Relaxed structures from a DFT study of the reaction Si-O + HF → Si-F + H-O of one molecule with one Si-O bond in organosilicate glass (SiCOH) with two methyl groups to three Si (modelled as Si27C18O45H54)

They can include metastable forms, forms that only their symmetry keeps from distorting, and reference structures, such as a clean host or a free molecule. Many lattices were held, and may come from another functional. Learned potentials proposed many of the starting structures, and made any amorphous part.

A cell of the film with the gas or its products, at a minimum along the reaction's path (18 C, 1 F, 55 H, 45 O and 27 Si atoms), relaxed in r2SCAN+rVV10:
146
Lattice="12.1381 -0.1756 0.0355 -0.1779 12.2876 0.3125 0.0369 0.3095 12.2571" pbc="T T T"
H 10.828 5.109 0.295
C 4.468 10.597 0.503
H 3.996 9.608 0.558
O 1.969 11.847 0.643
H 9.352 3.178 0.694
C 9.894 2.242 0.843
H 5.468 10.528 0.941
O 4.204 1.047 0.998
H 9.162 1.442 1.004
Si 10.704 9.345 0.978
O 7.13 4.601 1.249
C 11.364 5.165 1.246
Si 5.595 1.792 1.305
H 12.027 4.297 1.298
O 4.597 6.686 1.295
O 11.758 10.567 1.256
Si 0.182 6.892 1.386
H 8.351 8.867 1.393
H 8.65 10.612 1.406
Si 3.406 11.823 1.368
O 11.31 7.974 1.583
C 9.055 9.643 1.713
O 6.695 0.715 1.824
H 10.476 2.342 1.765
H 10.627 5.082 2.053
O 5.445 2.967 2.423
Si 6.515 4.179 2.724
O 1.087 6.768 2.725
H 9.081 9.629 2.806
Si 4.912 6.762 2.877
O 3.215 11.481 2.945
O 5.825 8.071 3.179
O 6.438 10.633 3.222
O 5.713 5.443 3.344
O 2.183 9.096 3.317
H 8.461 2.857 3.42
Si 6.899 12.171 3.468
H 11.47 11.77 3.57
O 3.533 6.847 3.706
Si 2.065 7.532 3.745
O 8.501 12.232 3.666
H 0.443 1.433 3.904
C 7.859 3.664 3.851
H 2.099 2.041 4.036
Si 2.959 10.326 4.037
H 8.521 4.509 4.066
Si 5.868 9.397 4.102
H 0.738 3.157 4.21
H 10.942 10.224 4.212
H 10.759 6.195 4.292
C 1.082 2.14 4.434
O 6.346 0.497 4.458
C 11.064 11.284 4.461
O 4.376 9.764 4.604
H 7.455 3.301 4.8
H 10.624 7.87 4.843
Si 9.453 11.985 4.979
C 10.768 6.838 5.178
O 1.476 7.439 5.235
O 2.13 10.886 5.296
H 11.812 11.338 5.258
O 9.737 1.137 5.415
O 6.81 9.176 5.394
H 9.913 6.564 5.805
O 4.201 0.142 5.915
Si 5.8 0.338 5.995
H 10.09 4.166 5.989
O 8.722 10.912 5.963
Si 0.21 6.846 6.072
Si 1.099 1.897 6.262
O 0.516 5.279 6.398
H 3.538 5.728 6.439
H 5.738 2.72 6.552
Si 7.42 10.155 6.564
Si 2.661 11.653 6.649
O 1.729 0.474 6.722
Si 10.16 1.868 6.81
C 9.663 3.636 6.844
H 8.58 3.787 6.846
O 1.98 3.107 6.906
O 6.299 11.277 6.949
C 6.168 1.821 7.007
O 11.764 1.764 6.979
H 7.239 1.967 7.154
Si 1.618 4.606 7.413
O 0.148 7.699 7.449
C 3.142 5.63 7.457
H 8.619 8.369 7.66
H 3.657 9.707 7.738
H 10.079 4.091 7.751
H 2.941 6.636 7.839
O 9.431 1.069 8.022
H 5.71 1.719 7.997
C 7.871 9.098 7.989
C 2.933 10.477 8.027
H 3.912 5.163 8.075
H 6.993 8.548 8.339
H 1.999 9.986 8.309
O 0.847 4.488 8.848
H 8.294 9.666 8.822
H 3.317 10.996 8.912
Si -0.034 7.893 9.039
H 9.758 6.998 9.201
O 11.875 9.315 9.308
F 5.052 3.994 9.438
Si 9.473 0.365 9.475
H 10.855 5.677 9.65
H 7.023 11.728 9.582
C 10.681 6.754 9.738
O 10.177 11.284 9.656
H 3.198 2.769 9.804
H 7.493 4.577 9.752
O 1.36 7.459 9.766
H 1.834 1.648 9.901
H 4.966 4.532 10.227
H 7.217 0.914 10.254
H 6.498 7.749 10.345
C 7.583 12.275 10.348
C 2.292 2.528 10.368
Si 1.121 3.939 10.354
Si 11.281 10.357 10.375
O 10.194 1.358 10.534
H 8.66 3.697 10.739
C 7.963 4.539 10.74
H 10.517 7.001 10.792
H 8.542 5.457 10.883
O 0.327 11.459 10.971
O 11.82 3.361 11.051
Si 1.942 6.811 11.123
O 1.707 5.213 11.199
O 3.533 7.114 11.168
H 7.594 11.671 11.263
H 2.586 2.262 11.388
C 6.269 7.933 11.398
H 6.024 8.992 11.514
O 5.343 5.266 11.637
O 10.594 9.534 11.606
Si 11.039 2.092 11.704
H 4.601 11.17 11.701
Si 6.682 4.365 12.039
Si 4.911 6.834 11.964
H 7.18 7.733 11.975
O 6.193 2.814 12.209
O 12.15 1.062 12.294
O 1.207 7.508 12.385
Si 0.468 12.051 12.485

A cell of the film with the gas or its products, at a minimum along the reaction's path (18 C, 1 F, 55 H, 45 O and 27 Si atoms), relaxed in r2SCAN+rVV10:
146
Lattice="12.1381 -0.1756 0.0355 -0.1779 12.2876 0.3125 0.0369 0.3095 12.2571" pbc="T T T"
Si 0.311 11.703 0.325
H 10.723 5.062 0.373
C 4.274 10.645 0.629
H 9.202 3.128 0.677
H 3.814 9.65 0.664
C 9.766 2.206 0.842
Si 10.459 9.361 0.851
H 9.054 1.393 1.017
H 5.295 10.567 1.013
O 1.752 11.84 0.991
O 4.002 1.087 1.147
O 7.067 4.491 1.113
O 4.974 7.028 1.095
H 8.058 8.93 1.106
O 11.494 10.562 1.249
H 8.404 10.668 1.17
C 11.259 5.186 1.317
Si 5.401 1.833 1.367
H 11.968 4.358 1.401
Si -0.027 6.981 1.369
O 10.997 7.98 1.506
C 8.767 9.681 1.472
Si 3.251 11.845 1.575
O 6.548 0.78 1.821
H 10.346 2.336 1.762
H 10.528 5.102 2.129
O 5.343 3.043 2.439
Si 6.465 4.234 2.629
H 8.745 9.644 2.565
Si 4.989 6.922 2.698
O 0.922 6.991 2.682
Si 7.007 -0.013 3.159
O 5.69 5.547 3.161
O 3.207 11.555 3.176
O 8.619 0.059 3.256
O 3.493 6.961 3.295
O 5.876 8.151 3.255
O 6.361 10.731 3.313
H 8.383 2.918 3.431
O 2.109 9.213 3.438
H 11.526 12.186 3.486
Si 2.053 7.604 3.639
C 7.8 3.772 3.79
H 11.027 10.53 3.803
H 8.483 4.616 3.94
H 1.282 1.082 3.992
H 0.968 2.823 4.153
Si 5.865 9.46 4.188
Si 2.947 10.357 4.223
C 11.102 11.526 4.247
H 10.898 6.055 4.347
H 2.602 2.186 4.376
O 6.339 0.644 4.475
C 1.54 1.979 4.556
H 10.831 7.779 4.737
O 4.362 9.728 4.716
H 7.384 3.5 4.764
Si 9.467 12.102 4.827
H 11.804 11.457 5.086
C 10.946 6.778 5.167
O 1.674 7.288 5.171
O 9.712 1.226 5.319
O 6.84 9.25 5.453
O 2.171 10.861 5.539
H 10.094 6.597 5.831
O 8.83 10.952 5.784
H 10.246 4.19 5.929
O 4.292 0.121 6.025
Si 5.876 0.431 6.034
Si 0.391 6.825 6.062
Si 1.256 1.82 6.371
O 0.677 5.29 6.522
Si 7.566 10.259 6.524
H 5.655 2.789 6.608
Si 10.231 1.88 6.719
O 11.829 1.667 6.832
C 9.822 3.669 6.79
H 8.745 3.855 6.812
H 3.817 5.476 6.889
O 6.495 11.417 6.941
Si 2.782 11.63 6.86
O 1.864 0.446 6.992
C 6.198 1.935 7.029
H 7.263 2.171 7.076
O 2.011 3.068 7.092
O 0.327 7.792 7.364
H 8.678 8.385 7.519
Si 1.666 4.564 7.601
H 10.268 4.103 7.692
C 3.243 5.493 7.822
O 9.482 1.097 7.931
C 8.151 9.251 7.933
H 3.876 9.709 7.892
H 5.839 1.778 8.052
H 3.063 6.537 8.094
C 3.178 10.482 8.232
H 3.861 5.039 8.606
H 7.328 8.886 8.551
H 8.851 9.799 8.569
H 2.281 9.994 8.622
Si 0.008 7.938 8.942
O 0.789 4.455 8.97
H 9.765 7.092 8.951
H 3.649 11.034 9.054
O 11.97 9.354 9.268
Si 9.552 0.378 9.378
H 10.829 5.736 9.388
H 7.213 11.509 9.401
C 10.66 6.81 9.513
H 7.122 4.146 9.607
O 10.443 11.44 9.57
O 1.325 7.422 9.745
H 5.897 7.665 9.711
H 1.939 1.727 10.064
H 3.212 2.939 10.112
H 7.251 0.574 10.201
F 5.094 1.315 10.225
C 7.727 12.041 10.206
Si 11.381 10.388 10.344
O 10.085 1.448 10.477
Si 1.04 3.973 10.504
H 8.211 5.245 10.466
C 2.278 2.627 10.591
C 7.658 4.303 10.551
H 10.456 7.008 10.572
H 8.383 3.49 10.657
C 6.014 7.953 10.761
H 5.781 9.02 10.848
H 5.348 1.903 10.939
H 7.065 7.811 11.038
O 0.436 11.358 11.089
H 7.83 11.355 11.056
O 11.729 3.383 11.153
Si 1.796 6.869 11.182
O 1.562 5.28 11.332
O 3.359 7.206 11.328
O 10.509 9.582 11.468
H 2.51 2.354 11.624
O 5.215 5.345 11.605
Si 10.922 2.088 11.708
Si 4.879 6.939 11.788
H 4.356 11.27 11.838
Si 6.458 4.349 11.935
O 12.02 1.018 12.241
O 5.856 2.815 12.175
O 0.944 7.624 12.333

A cell of the film with the gas or its products, at a minimum along the reaction's path (18 C, 1 F, 55 H, 45 O and 27 Si atoms), relaxed in r2SCAN+rVV10:
146
Lattice="12.1381 -0.1756 0.0355 -0.1779 12.2876 0.3125 0.0369 0.3095 12.2571" pbc="T T T"
O 4.145 5.019 0.266
O 2.307 11.583 0.342
H 10.08 5.54 0.635
O 4.501 0.863 0.713
O 6.972 4.549 0.765
H 11.542 4.565 0.829
H 5.832 10.375 0.763
Si 10.721 9.596 0.874
H 9.647 2.749 1.069
O -0.144 10.778 1.071
H 8.902 11.236 1.149
Si 3.737 11.625 1.089
Si 5.879 1.538 1.205
C 10.484 2.057 1.183
H 8.325 9.56 1.228
C 10.958 5.377 1.269
O 4.799 7.321 1.273
Si 11.98 6.893 1.366
C 9.139 10.233 1.522
H 10.089 1.122 1.599
O 11.047 8.196 1.631
H 11.179 2.479 1.915
O 6.798 0.436 1.953
O 5.597 2.803 2.178
H 10.602 5.047 2.249
Si 6.468 4.186 2.298
O 0.958 6.901 2.499
H 9.149 10.275 2.612
O 3.526 11.307 2.669
Si 4.897 6.83 2.81
O 5.552 5.366 2.91
H 8.572 3.139 3.086
O 2.164 9.132 3.201
C 7.891 3.924 3.433
O 3.423 6.802 3.476
Si 1.994 7.556 3.549
O 6.568 10.424 3.518
H 8.463 4.848 3.573
O 5.857 7.871 3.6
Si 6.932 12.001 3.67
H 1.583 1.984 3.877
Si 3.016 10.346 3.853
O 8.508 12.155 3.993
H 11.974 1.594 4.109
H 11.58 11.69 4.189
H 0.566 3.368 4.312
H 10.73 5.915 4.317
H 7.512 3.616 4.414
Si 5.827 9.273 4.39
C 0.712 2.293 4.466
H 10.831 10.119 4.463
O 6.25 0.381 4.55
H 10.616 7.654 4.61
O 4.292 9.719 4.642
C 10.997 11.107 4.907
O 2.161 11.169 4.938
O 1.43 7.404 5.047
C 10.76 6.683 5.096
Si 9.381 11.851 5.346
H 9.957 4.019 5.704
O 9.651 0.981 5.813
H 9.914 6.512 5.769
O 6.562 9.117 5.817
H 11.612 10.964 5.801
O 4.103 0.25 6.038
Si 0.224 6.823 5.966
Si 5.706 0.381 6.092
Si 0.971 1.956 6.264
O 8.569 10.78 6.264
H 5.803 2.807 6.405
O 0.614 5.306 6.414
Si 2.535 11.708 6.445
O 1.556 0.474 6.55
H 3.725 5.608 6.569
C 9.603 3.697 6.687
H 8.519 3.836 6.722
O 1.982 3.084 6.878
Si 7.218 10.152 6.905
C 6.143 1.931 6.969
Si 10.121 1.967 7.015
H 7.219 2.009 7.138
O 11.73 1.885 7.153
O 6.16 11.368 7.173
O 0.152 7.777 7.274
H 10.06 4.353 7.436
Si 1.677 4.585 7.427
H 1.817 9.632 7.502
H 3.58 9.763 7.468
C 3.252 5.53 7.554
C 2.653 10.321 7.638
H 5.648 1.955 7.947
H 3.074 6.544 7.927
H 3.961 5.035 8.228
H 7.945 8.216 8.168
O 9.45 1.47 8.409
C 7.583 9.214 8.433
H 2.64 10.672 8.675
O 0.9 4.481 8.862
H 9.717 6.943 8.865
Si 12.027 7.78 8.892
H 6.677 9.088 9.029
H 8.341 9.705 9.049
O 11.767 9.365 9.13
H 10.845 5.705 9.451
C 10.605 6.773 9.483
O 10.305 11.466 9.536
O 1.259 7.529 9.635
H 7.136 11.859 9.608
Si 9.564 0.454 9.666
H 2.358 1.939 9.917
H 8.65 3.407 9.914
H 5.773 6.808 9.992
H 3.503 3.281 10.063
H 8.492 5.138 10.21
Si 11.335 10.439 10.239
Si 1.198 4.04 10.393
C 2.592 2.844 10.489
H 10.347 7.04 10.513
C 7.707 12.199 10.479
H 7.336 0.734 10.635
C 8.566 4.162 10.703
F 5.863 4.263 10.658
O 0.491 11.417 10.786
O 10.314 1.206 10.895
H 5.952 8.332 10.886
C 5.908 7.242 10.986
O 11.949 3.315 11.089
Si 1.667 7.027 11.11
O 1.619 5.401 11.215
H 7.755 11.375 11.198
H 9.49 4.159 11.283
H 6.867 6.914 11.396
O 3.163 7.519 11.444
H 2.817 2.536 11.515
O 10.623 9.695 11.505
H 5.074 11.076 11.477
Si 7.045 3.917 11.683
Si 11.36 1.994 11.847
O 0.511 1.225 12.106
H 3.396 4.939 12.115
Si 4.508 6.879 12.118
O 6.765 2.389 12.179
O 0.631 7.66 12.171
Si 0.78 11.971 12.292
H 4.448 9.766 12.495
C 4.903 10.758 12.512

A cell of the film after the reaction (18 C, 1 F, 55 H, 45 O and 27 Si atoms), relaxed in r2SCAN+rVV10:
146
Lattice="12.1381 -0.1756 0.0355 -0.1779 12.2876 0.3125 0.0369 0.3095 12.2571" pbc="T T T"
O 4.147 5.052 0.249
H 4.425 9.491 0.258
C 4.872 10.485 0.321
O 2.278 11.534 0.379
H 10.113 5.502 0.613
O 4.43 0.889 0.739
O 6.956 4.561 0.742
H 11.576 4.547 0.88
Si 10.678 9.58 0.878
H 5.816 10.402 0.868
H 9.657 2.732 1.076
O 11.939 10.6 1.113
Si 3.702 11.636 1.133
Si 5.815 1.572 1.202
C 10.489 2.031 1.185
H 8.281 9.519 1.204
H 8.841 11.201 1.163
C 10.97 5.363 1.281
O 4.799 7.355 1.258
Si 11.97 6.894 1.371
C 9.083 10.196 1.522
H 10.085 1.097 1.593
O 11.017 8.183 1.636
H 11.185 2.443 1.922
O 6.743 0.48 1.955
O 5.553 2.846 2.167
Si 6.452 4.211 2.278
H 10.583 5.055 2.256
O 0.957 6.927 2.498
H 9.078 10.218 2.612
O 3.493 11.342 2.719
Si 4.899 6.866 2.795
O 5.559 5.405 2.894
H 8.547 3.135 3.055
O 2.147 9.155 3.234
C 7.879 3.929 3.405
H 8.463 4.846 3.537
O 3.426 6.832 3.462
O 6.539 10.467 3.514
Si 1.991 7.572 3.555
O 5.858 7.907 3.585
Si 6.899 12.045 3.667
Si 3.002 10.362 3.895
H 1.741 2.039 3.955
H 11.475 11.672 3.95
O 8.48 12.202 3.961
H 0.023 1.624 4.052
H 0.549 3.297 4.323
H 10.777 5.847 4.309
H 7.503 3.63 4.389
Si 5.824 9.303 4.387
H 10.818 10.112 4.432
C 0.807 2.245 4.491
O 6.236 0.416 4.566
H 10.638 7.589 4.567
O 4.287 9.729 4.663
C 10.989 11.14 4.772
O 2.155 11.166 5.001
C 10.783 6.629 5.073
O 1.44 7.39 5.054
Si 9.391 11.879 5.285
H 11.695 11.092 5.606
H 9.968 4.029 5.708
H 9.927 6.46 5.733
O 9.694 0.999 5.766
O 6.585 9.143 5.8
Si 0.234 6.8 5.967
O 4.12 0.226 6.09
Si 5.721 0.39 6.117
O 8.604 10.801 6.214
Si 1.008 1.942 6.301
H 5.789 2.815 6.444
O 0.638 5.292 6.428
Si 2.549 11.692 6.507
O 1.58 0.462 6.63
H 3.753 5.598 6.609
C 9.612 3.696 6.686
H 8.527 3.827 6.717
O 2.008 3.076 6.92
Si 7.265 10.17 6.881
C 6.139 1.941 7.004
Si 10.138 1.964 6.994
O 11.746 1.891 7.151
H 7.213 2.032 7.178
O 6.214 11.384 7.177
O 0.132 7.761 7.269
H 10.061 4.347 7.445
Si 1.695 4.58 7.455
H 3.572 9.714 7.494
C 3.265 5.532 7.588
H 1.806 9.629 7.561
C 2.663 10.295 7.686
H 3.077 6.551 7.943
H 5.641 1.952 7.98
H 8.162 8.284 8.09
H 3.966 5.051 8.28
O 9.452 1.445 8.373
C 7.67 9.216 8.387
H 2.679 10.639 8.725
H 9.716 6.853 8.819
O 0.908 4.482 8.884
Si 12.002 7.755 8.888
H 6.762 8.951 8.933
O 11.728 9.335 9.134
H 8.341 9.757 9.058
H 10.857 5.668 9.478
C 10.588 6.729 9.469
O 10.304 11.458 9.546
O 1.237 7.515 9.634
H 7.132 11.87 9.608
Si 9.567 0.456 9.652
H 2.371 1.944 9.949
H 8.611 3.393 9.892
H 5.731 6.846 9.966
H 3.514 3.29 10.093
H 8.51 5.121 10.226
Si 11.315 10.413 10.246
Si 1.208 4.045 10.416
C 2.603 2.853 10.518
H 10.292 7.022 10.482
C 7.707 12.214 10.473
H 7.34 0.754 10.626
F 5.851 4.306 10.623
C 8.547 4.132 10.697
O 0.483 11.366 10.8
O 10.315 1.228 10.87
H 5.919 8.375 10.85
C 5.88 7.285 10.955
O 11.96 3.318 11.113
Si 1.65 7.037 11.115
O 1.623 5.41 11.235
H 7.754 11.395 11.199
H 9.464 4.085 11.284
H 6.846 6.959 11.35
H 2.825 2.55 11.545
O 3.139 7.552 11.452
O 10.586 9.677 11.509
H 5.123 11.141 11.561
Si 7.01 3.926 11.662
Si 11.363 1.986 11.843
O 0.508 1.203 12.084
H 3.379 4.98 12.126
Si 4.496 6.915 12.104
O 6.682 2.407 12.157
O 0.604 7.664 12.168
Si 0.757 11.94 12.301

A cell of the film after the gas was taken out (18 C, 54 H, 45 O and 27 Si atoms), relaxed in r2SCAN+rVV10:
144
Lattice="12.1381 -0.1756 0.0355 -0.1779 12.2876 0.3125 0.0369 0.3095 12.2571" pbc="T T T"
O 1.103 7.296 0.203
H 10.809 5.144 0.318
C 4.445 10.605 0.539
H 9.277 3.133 0.648
H 3.99 9.607 0.58
O 1.932 11.822 0.649
C 9.837 2.211 0.828
H 9.117 1.402 0.993
Si 10.665 9.312 1.008
H 5.445 10.546 0.977
O 4.128 1.043 1.063
O 7.116 4.545 1.09
O 4.664 6.824 1.22
Si 5.525 1.806 1.28
H 11.988 4.31 1.327
C 11.33 5.18 1.279
O 11.732 10.525 1.269
H 8.631 10.641 1.33
H 8.285 8.905 1.354
Si 3.356 11.81 1.402
Si 0.137 6.91 1.459
O 11.236 7.966 1.702
C 8.999 9.67 1.677
O 6.651 0.744 1.788
H 10.399 2.344 1.758
H 10.577 5.09 2.069
O 5.431 3.003 2.379
Si 6.544 4.197 2.598
O 1.066 6.752 2.781
Si 4.965 6.812 2.799
H 8.987 9.687 2.77
O 3.144 11.464 2.975
O 5.788 5.49 3.213
O 5.856 8.114 3.176
O 6.43 10.678 3.229
O 8.652 0.025 3.322
H 8.465 2.844 3.326
O 2.172 9.067 3.364
Si 6.872 12.225 3.444
H 11.482 11.903 3.52
O 3.578 6.832 3.622
C 7.899 3.692 3.721
Si 2.108 7.492 3.756
H 0.681 1.404 3.947
H 8.594 4.524 3.881
Si 5.876 9.431 4.104
Si 2.941 10.305 4.072
H 10.952 10.32 4.067
H 2.301 2.067 4.189
H 0.894 3.135 4.281
O 6.309 0.547 4.434
H 10.899 5.952 4.377
C 11.066 11.365 4.376
C 1.258 2.129 4.522
O 4.38 9.773 4.61
H 7.499 3.397 4.695
H 10.806 7.685 4.708
Si 9.455 12.044 4.921
C 10.914 6.7 5.176
H 11.801 11.378 5.187
O 1.615 7.349 5.28
O 2.128 10.85 5.349
O 9.757 1.18 5.385
O 6.822 9.213 5.393
H 10.042 6.533 5.816
O 4.2 0.124 5.942
O 8.745 10.952 5.896
Si 5.795 0.363 5.977
H 10.118 4.171 6.053
Si 0.336 6.782 6.114
Si 1.164 1.859 6.343
H 5.725 2.752 6.498
O 0.675 5.24 6.514
Si 7.459 10.203 6.538
Si 2.678 11.609 6.697
O 1.744 0.416 6.808
Si 10.188 1.852 6.806
H 3.807 5.523 6.792
C 9.689 3.619 6.893
H 8.606 3.767 6.887
O 6.343 11.33 6.929
O 11.793 1.749 6.97
C 6.149 1.862 6.975
H 7.221 2.007 7.127
O 2.04 3.03 7.067
O 0.215 7.697 7.445
Si 1.705 4.535 7.572
H 8.772 8.513 7.643
C 3.27 5.493 7.746
H 3.699 9.651 7.743
H 10.095 4.054 7.814
O 9.458 1 7.982
H 5.682 1.761 7.962
C 7.953 9.167 7.962
H 3.068 6.525 8.054
C 2.991 10.423 8.059
H 7.119 8.537 8.283
H 2.062 9.935 8.367
H 3.93 5.041 8.496
H 8.306 9.751 8.815
H 3.405 10.932 8.935
O 0.878 4.446 8.972
H 9.738 6.853 8.964
Si 12.043 7.713 9.053
O 11.758 9.305 9.267
Si 9.452 0.385 9.479
H 7.211 4.13 9.595
H 10.853 5.636 9.612
C 10.606 6.703 9.614
H 6.983 11.799 9.596
O 1.256 7.496 9.834
O 10.101 11.268 9.771
H 2.118 1.776 10.042
H 6.3 7.721 10.104
H 7.194 1.032 10.195
H 3.368 3.024 10.198
C 7.543 12.373 10.341
H 8.084 5.452 10.382
Si 11.23 10.311 10.403
O 10.189 1.427 10.477
Si 1.142 3.979 10.506
C 7.709 4.434 10.524
C 2.418 2.665 10.61
H 10.31 6.992 10.629
H 8.567 3.772 10.669
O 0.305 11.39 10.979
O 11.842 3.351 11.153
Si 1.864 6.894 11.199
O 3.445 7.213 11.189
C 6.194 7.925 11.174
O 1.622 5.303 11.328
H 5.983 8.991 11.298
H 7.525 11.818 11.286
H 2.603 2.368 11.646
O 5.214 5.292 11.615
O 10.604 9.44 11.635
Si 11.011 2.074 11.714
H 7.158 7.715 11.651
H 4.578 11.19 11.739
Si 6.515 4.348 11.915
Si 4.866 6.869 11.882
O 6.031 2.796 12.134
O 12.091 1 12.28
Si 0.435 12.001 12.487

A cell of the film with the gas or its products, at a minimum along the reaction's path (18 C, 1 F, 55 H, 45 O and 27 Si atoms), relaxed in r2SCAN+rVV10:
146
Lattice="12.1381 -0.1756 0.0355 -0.1779 12.2876 0.3125 0.0369 0.3095 12.2571" pbc="T T T"
H 10.662 5.066 0.443
Si 0.293 11.707 0.356
H 9.157 3.12 0.67
H 3.79 9.661 0.679
C 4.251 10.656 0.657
C 9.721 2.2 0.841
Si 10.432 9.368 0.865
H 9.009 1.384 1.003
H 5.271 10.573 1.043
O 1.728 11.853 1.036
O 7.048 4.497 1.131
O 5.074 7.066 1.101
H 8.02 8.975 1.06
H 8.391 10.708 1.149
O 3.988 1.093 1.181
O 11.476 10.559 1.272
Si 5.391 1.834 1.395
H 11.939 4.368 1.438
C 11.221 5.189 1.375
Si -0.079 6.992 1.412
C 8.731 9.712 1.449
O 10.938 7.987 1.545
Si 3.231 11.852 1.61
O 6.536 0.776 1.847
H 10.284 2.33 1.771
H 10.51 5.093 2.203
O 5.339 3.043 2.469
H 8.685 9.665 2.541
Si 6.452 4.242 2.649
Si 5.002 6.941 2.702
O 0.884 7.016 2.715
Si 7.001 -0.01 3.189
O 5.663 5.55 3.179
O 3.479 6.995 3.223
O 3.195 11.562 3.211
O 8.613 0.06 3.281
O 5.881 8.149 3.313
H 8.38 2.942 3.448
O 6.35 10.735 3.357
O 2.081 9.229 3.47
H 11.522 12.147 3.502
Si 2.048 7.616 3.64
C 7.8 3.798 3.805
H 11.004 10.499 3.826
H 8.482 4.645 3.934
H 1.222 1.103 4.042
H 0.98 2.853 4.229
Si 5.853 9.466 4.234
Si 2.93 10.364 4.256
C 11.092 11.496 4.267
H 2.592 2.15 4.418
H 10.927 6.056 4.414
O 6.338 0.657 4.502
C 1.526 1.982 4.612
O 4.342 9.725 4.742
H 7.396 3.537 4.787
H 10.87 7.782 4.8
Si 9.466 12.096 4.848
H 11.793 11.423 5.105
C 10.992 6.781 5.23
O 1.727 7.263 5.179
O 9.738 1.223 5.332
O 6.814 9.269 5.511
O 2.165 10.867 5.577
O 8.819 10.958 5.814
H 10.153 6.603 5.912
H 10.272 4.179 5.954
O 4.289 0.132 6.051
Si 5.871 0.454 6.062
Si 0.454 6.828 6.099
Si 1.256 1.813 6.429
H 5.656 2.821 6.607
O 0.73 5.298 6.575
Si 7.554 10.28 6.569
Si 10.235 1.87 6.744
C 9.835 3.661 6.812
H 8.76 3.858 6.824
O 11.83 1.655 6.892
Si 2.789 11.631 6.895
O 1.868 0.437 7.042
C 6.186 1.968 7.044
H 3.868 5.452 6.978
O 6.495 11.45 6.983
H 7.253 2.195 7.103
O 2.019 3.054 7.152
O 0.419 7.813 7.39
H 8.573 8.362 7.587
H 10.278 4.092 7.716
Si 1.696 4.554 7.661
O 9.463 1.08 7.939
C 3.287 5.455 7.907
H 3.895 9.704 7.906
C 8.129 9.279 7.988
H 5.813 1.825 8.064
H 3.119 6.495 8.203
C 3.202 10.476 8.258
H 8.891 9.798 8.575
H 3.892 4.971 8.684
H 7.308 8.997 8.651
H 2.308 9.989 8.655
H 9.81 7.101 8.899
O 0.804 4.457 9.022
Si 0.048 7.951 8.958
H 3.683 11.025 9.077
O 11.988 9.365 9.288
Si 9.55 0.376 9.393
H 10.861 5.742 9.36
H 7.186 11.553 9.424
C 10.689 6.816 9.484
H 7.057 4.138 9.624
O 10.446 11.442 9.591
H 5.767 7.658 9.667
O 1.347 7.439 9.795
H 1.95 1.742 10.146
F 5.086 1.324 10.235
H 3.215 2.962 10.213
C 7.729 12.041 10.237
H 7.276 0.573 10.28
H 8.134 5.274 10.448
Si 11.387 10.391 10.365
O 10.088 1.463 10.472
H 10.457 7.011 10.538
Si 1.032 3.984 10.562
C 7.609 4.319 10.555
C 2.274 2.645 10.676
H 8.356 3.526 10.656
C 5.945 7.945 10.709
H 5.727 9.014 10.809
H 7.009 7.796 10.927
H 5.335 1.904 10.956
H 7.839 11.319 11.055
O 0.434 11.363 11.121
O 11.715 3.393 11.195
Si 1.769 6.886 11.248
O 1.537 5.296 11.391
O 3.323 7.228 11.456
O 10.513 9.576 11.482
O 5.18 5.351 11.639
Si 10.901 2.091 11.724
H 2.489 2.377 11.714
Si 4.868 6.951 11.814
H 4.338 11.292 11.868
Si 6.428 4.356 11.957
O 5.837 2.818 12.201
O 11.991 1.017 12.266
O 0.875 7.64 12.364
